Relaxed structures from a DFT study of gaseous TeI; name: tellurium monoiodide

They can include metastable forms and fragments. An ion may have rearranged or come apart. Learned potentials proposed many of the starting structures.

The neutral form of TeI (1 I and 1 Te atoms, doublet), relaxed in ωB97X-D3(BJ):
2
pbc="F F F"
Te 0.025 1.194 -0.527
I -0.025 -1.194 0.527

The cation of TeI (1 I and 1 Te atoms, charge +1, triplet), relaxed in ωB97X-D3(BJ):
2
pbc="F F F"
Te 0.023 1.136 -0.546
I -0.023 -1.136 0.546

The anion of TeI (1 I and 1 Te atoms, charge -1, singlet), relaxed in ωB97X-D3(BJ):
2
pbc="F F F"
Te 0.062 1.231 -0.565
I -0.062 -1.231 0.565
